Relaxed point defects in As2Se3 (P21/c)

Each is one defect in a periodic cell, named by the atoms that it adds and removes. Nearby atoms may have rearranged, and its site needn't be the most stable one. Unless it was free, the lattice is the bulk crystal's, which may come from another functional.

One interstitial Pd atom (As24PdSe36, charge +2), relaxed in r2SCAN+rVV10:
61
Lattice="0 10.0007 0 0.1046 0 12.0851 12.9803 0 0.0072" pbc="T T T"
Pd 2.154 9.989 0.013
As 12.581 6.835 0.145
As 3.942 6.659 0.245
As 8.211 6.711 0.2
Se 4.611 8.756 1.212
Se 8.804 8.8 1.207
Se 1.875 2.103 1.34
Se 0.299 8.91 1.296
Se 10.5 2.066 1.445
Se 6.164 1.991 1.47
Se 2.378 5.867 1.93
Se 6.712 5.859 1.921
Se 11.127 6.042 1.903
As 6.166 7.988 2.922
As 10.367 8.114 2.913
As 1.914 7.978 2.976
As 0.272 2.954 3.247
As 4.748 3.006 3.195
As 9.136 3.078 3.179
Se 12.814 0.799 4.204
Se 4.131 0.882 4.158
Se 8.568 0.955 4.169
Se 4.676 7.016 4.601
Se 9.029 7.017 4.622
Se 0.413 7.062 4.639
Se 1.895 3.776 4.835
Se 10.852 3.799 4.78
Se 6.29 3.786 4.881
As 2.592 1.705 5.847
As 7.005 1.73 5.867
As 11.321 1.728 5.916
As 6.069 8.247 6.199
As 10.399 8.251 6.243
As 1.824 8.267 6.26
Se 11.108 6.194 7.235
Se 2.524 6.199 7.276
Se 6.542 6.179 7.338
Se 3.998 2.908 7.474
Se 8.366 2.961 7.495
Se 12.717 2.96 7.513
Se 8.832 9.01 7.943
Se 4.577 9.174 7.912
Se 0.292 9.095 7.954
As 8.259 6.894 8.942
As 4.149 7.017 8.863
As 12.652 6.971 8.92
As 2.491 1.992 9.134
As 7.028 1.856 9.197
As 11.227 1.989 9.194
Se 6.266 3.922 10.217
Se 2.04 4.11 10.177
Se 10.694 4.123 10.193
Se 11.232 7.982 10.644
Se 6.898 7.911 10.675
Se 4.114 1.067 10.811
Se 2.54 7.872 10.773
Se 8.587 1.179 10.91
Se 12.78 1.212 10.902
As 0.477 3.307 11.858
As 9.196 3.264 11.912
As 4.808 3.139 11.976

One interstitial Pd atom (As24PdSe36, charge +4), loosely relaxed in r2SCAN+rVV10:
61
Lattice="0 10.0007 0 0.1046 0 12.0851 12.9803 0 0.0072" pbc="T T T"
Pd 2.178 0.012 0.016
As 3.78 6.656 0.133
As 12.531 6.868 0.141
As 8.085 6.756 0.186
Se 4.378 8.821 1.051
Se 8.659 8.823 1.238
Se 0.311 8.906 1.336
Se 6.25 1.977 1.457
Se 10.597 2.013 1.472
Se 2.034 2.099 1.457
Se 6.418 5.962 1.826
Se 2.317 5.809 1.886
Se 11.073 6.068 1.89
As 5.944 8.037 2.898
As 10.273 8.129 2.893
As 1.904 7.898 2.998
As 4.854 3.01 3.198
As 9.245 3.044 3.206
As 0.298 2.962 3.298
Se 12.904 0.777 4.23
Se 4.245 0.902 4.198
Se 8.657 0.944 4.22
Se 0.372 7.037 4.645
Se 4.601 7.04 4.629
Se 8.935 7.013 4.586
Se 6.429 3.817 4.838
Se 10.969 3.779 4.804
Se 1.952 3.785 4.859
As 2.682 1.725 5.869
As 11.403 1.679 5.931
As 7.111 1.788 5.908
As 10.324 8.222 6.209
As 1.77 8.293 6.25
As 6.033 8.334 6.19
Se 2.501 6.231 7.253
Se 6.461 6.234 7.319
Se 11.003 6.196 7.286
Se 4.08 2.983 7.474
Se 8.502 2.994 7.53
Se 12.833 2.975 7.492
Se 0.204 9.114 7.917
Se 8.775 9.059 7.898
Se 4.536 9.238 7.892
As 4.151 7.056 8.816
As 8.186 6.962 8.917
As 12.582 7.002 8.923
As 2.551 2.12 9.123
As 7.168 1.881 9.227
As 11.493 1.974 9.224
Se 6.368 3.938 10.236
Se 2.139 4.218 10.221
Se 11.015 4.046 10.299
Se 2.42 7.923 10.66
Se 6.839 7.992 10.653
Se 11.183 8.033 10.661
Se 4.151 1.112 10.779
Se 8.779 1.184 10.884
Se 13.057 1.191 11.072
As 9.35 3.249 11.941
As 4.901 3.153 11.984
As 0.682 3.359 11.972

One interstitial Pd atom (As24PdSe36), relaxed in r2SCAN+rVV10:
61
Lattice="0 10.0007 0 0.1046 0 12.0851 12.9803 0 0.0072" pbc="T T T"
As 8.147 6.76 0.133
As 12.422 6.793 0.094
As 3.844 6.866 0.07
Se 0.063 8.846 1.173
Se 8.804 8.806 1.188
Se 4.482 8.862 1.21
Se 1.809 1.94 1.359
Se 6.297 2.014 1.479
Se 10.57 2.028 1.478
Se 2.141 6.014 1.622
Se 6.613 5.911 1.829
Se 10.947 5.901 1.83
Pd 2.707 3.885 2.731
As 1.65 8.078 2.837
As 6.049 8.018 2.855
As 10.365 8.008 2.861
As 4.922 2.981 3.237
As 9.161 3.021 3.208
As 0.425 3.05 3.238
Se 8.572 0.889 4.188
Se 12.973 0.851 4.242
Se 4.288 0.879 4.269
Se 0.316 6.986 4.551
Se 4.635 7.002 4.561
Se 8.954 6.977 4.568
Se 6.45 3.813 4.92
Se 10.734 3.76 4.888
Se 1.951 3.806 5.112
As 7.103 1.748 5.935
As 11.407 1.686 5.904
As 2.775 1.693 5.981
As 6.053 8.233 6.149
As 1.705 8.238 6.158
As 10.353 8.207 6.165
Se 2.402 6.217 7.232
Se 6.678 6.191 7.234
Se 11.034 6.171 7.222
Se 12.76 2.921 7.532
Se 8.508 2.979 7.533
Se 4.17 2.955 7.56
Se 0.177 9.093 7.853
Se 4.562 9.124 7.857
Se 8.85 9.089 7.872
As 3.964 7.026 8.88
As 8.263 6.975 8.885
As 12.567 6.993 8.899
As 11.283 1.949 9.213
As 7.063 1.981 9.239
As 2.769 1.949 9.272
Se 2.152 4.07 10.23
Se 6.486 4.102 10.239
Se 10.747 4.076 10.22
Se 6.871 8.002 10.608
Se 11.125 8.03 10.575
Se 2.556 8.083 10.57
Se 4.351 1.192 10.938
Se 8.597 1.193 10.942
Se 12.859 1.186 10.888
As 0.564 3.235 11.888
As 4.977 3.253 11.977
As 9.257 3.251 11.969

One interstitial Pd atom (As24PdSe36, charge +1, atomic moments summing to 0.8 μB), loosely relaxed in r2SCAN+rVV10:
61
Lattice="0 10.0007 0 0.1046 0 12.0851 12.9803 0 0.0072" pbc="T T T"
Pd 2.157 9.987 0.012
As 3.908 6.662 0.236
As 8.186 6.723 0.193
As 12.541 6.793 0.169
Se 4.562 8.765 1.202
Se 8.817 8.806 1.19
Se 0.244 8.868 1.265
Se 1.866 2.142 1.406
Se 6.17 2.006 1.464
Se 10.515 2.064 1.465
Se 2.345 5.874 1.927
Se 6.698 5.86 1.919
Se 11.065 5.988 1.917
As 1.847 8.002 2.943
As 6.136 7.994 2.904
As 10.376 8.095 2.894
As 0.356 3.039 3.232
As 4.763 3.025 3.188
As 9.103 3.067 3.183
Se 4.143 0.906 4.157
Se 8.533 0.934 4.162
Se 12.825 0.887 4.177
Se 4.683 7.016 4.6
Se 9.013 7.035 4.607
Se 0.371 7.056 4.62
Se 1.956 3.8 4.87
Se 6.309 3.786 4.883
Se 10.699 3.809 4.857
As 2.622 1.723 5.871
As 7.001 1.724 5.88
As 11.316 1.74 5.903
As 6.078 8.236 6.21
As 1.793 8.252 6.236
As 10.399 8.255 6.228
Se 2.461 6.177 7.24
Se 11.085 6.193 7.232
Se 6.697 6.168 7.258
Se 4.044 2.917 7.489
Se 8.382 2.941 7.507
Se 12.713 2.961 7.512
Se 8.864 9.034 7.948
Se 4.569 9.081 7.939
Se 0.273 9.068 7.952
As 4.062 6.931 8.88
As 8.291 6.907 8.936
As 12.633 6.95 8.929
As 7.022 1.881 9.22
As 2.566 1.971 9.166
As 11.262 1.978 9.207
Se 6.328 3.984 10.201
Se 2.072 4.102 10.18
Se 10.698 4.104 10.204
Se 2.55 7.83 10.706
Se 6.881 7.91 10.654
Se 11.226 7.97 10.651
Se 4.171 1.109 10.842
Se 8.582 1.175 10.925
Se 12.833 1.209 10.913
As 4.851 3.182 11.95
As 0.512 3.309 11.872
As 9.204 3.255 11.933

One interstitial Pd atom (As24PdSe36, charge +3, atomic moments summing to 0.7 μB), loosely relaxed in r2SCAN+rVV10:
61
Lattice="0 10.0007 0 0.1046 0 12.0851 12.9803 0 0.0072" pbc="T T T"
Pd 2.176 0.012 0.015
As 12.541 6.874 0.137
As 3.849 6.665 0.175
As 8.123 6.752 0.183
Se 4.471 8.795 1.131
Se 8.705 8.823 1.221
Se 0.3 8.923 1.32
Se 1.991 2.108 1.408
Se 6.239 1.974 1.467
Se 10.591 2.032 1.466
Se 2.337 5.848 1.897
Se 6.537 5.91 1.862
Se 11.084 6.064 1.885
As 6.029 8.006 2.905
As 10.296 8.128 2.893
As 1.894 7.94 2.99
As 4.839 3.011 3.198
As 9.227 3.063 3.192
As 0.323 2.962 3.281
Se 12.893 0.795 4.231
Se 4.229 0.899 4.193
Se 8.658 0.956 4.208
Se 4.613 7.018 4.609
Se 8.964 7.019 4.596
Se 0.372 7.052 4.639
Se 10.947 3.79 4.791
Se 1.961 3.788 4.851
Se 6.399 3.801 4.861
As 2.675 1.729 5.869
As 11.407 1.719 5.942
As 7.1 1.767 5.899
As 10.34 8.248 6.216
As 1.778 8.287 6.247
As 6.027 8.293 6.178
Se 2.494 6.228 7.264
Se 6.484 6.223 7.331
Se 11.034 6.215 7.261
Se 4.08 2.966 7.478
Se 8.472 2.991 7.522
Se 12.82 2.995 7.511
Se 8.777 9.047 7.909
Se 0.225 9.116 7.923
Se 4.543 9.216 7.89
As 4.13 7.052 8.837
As 8.204 6.945 8.932
As 12.598 7.003 8.922
As 2.559 2.078 9.13
As 7.144 1.884 9.227
As 11.407 2.005 9.215
Se 6.354 3.943 10.241
Se 2.12 4.18 10.212
Se 10.896 4.099 10.263
Se 2.462 7.911 10.71
Se 6.845 7.977 10.659
Se 11.196 8.038 10.651
Se 4.16 1.094 10.796
Se 8.731 1.187 10.903
Se 12.96 1.214 10.991
As 0.614 3.345 11.929
As 9.311 3.257 11.944
As 4.89 3.146 11.989
